Relaxed structures from a DFT study of the gas-phase ligand exchange Pt(CH2CHCH2)2 + Zn(C2H5)2 → Pt(CH2CHCH2)(C2H5) + Zn(CH2CHCH2)(C2H5)

They can include metastable forms and fragments. Learned potentials proposed many of the starting structures.

The reactants' complex (10 C, 20 H, 1 Pt and 1 Zn atoms, singlet), relaxed in ωB97X-D3(BJ):
32
pbc="F F F"
Pt -0.372 -0.158 -1.429
C -0.781 1.937 -1.735
H -0.955 2.006 -2.815
H -0.141 2.716 -1.316
C -1.769 1.351 -0.894
H -1.765 1.607 0.173
C -2.497 0.202 -1.306
H -2.835 0.115 -2.346
H -3.113 -0.312 -0.566
C 1.631 -0.572 -2.107
H 2.492 -0.03 -1.71
H 1.539 -0.574 -3.199
C 1.123 -1.667 -1.352
H 1.54 -1.844 -0.353
C -0.112 -2.285 -1.69
H -0.542 -3 -0.985
H -0.373 -2.447 -2.742
Zn 0.337 -0.009 1.254
C -1.296 -0.907 1.899
H -1.507 -1.766 1.237
H -2.157 -0.226 1.767
C -1.227 -1.37 3.363
H -0.403 -2.085 3.528
H -1.054 -0.526 4.053
H -2.155 -1.871 3.696
C 2.117 0.837 1.213
H 2.84 0.118 0.784
H 2.436 0.966 2.265
C 2.231 2.179 0.477
H 1.988 2.072 -0.592
H 3.245 2.612 0.54
H 1.537 2.933 0.888
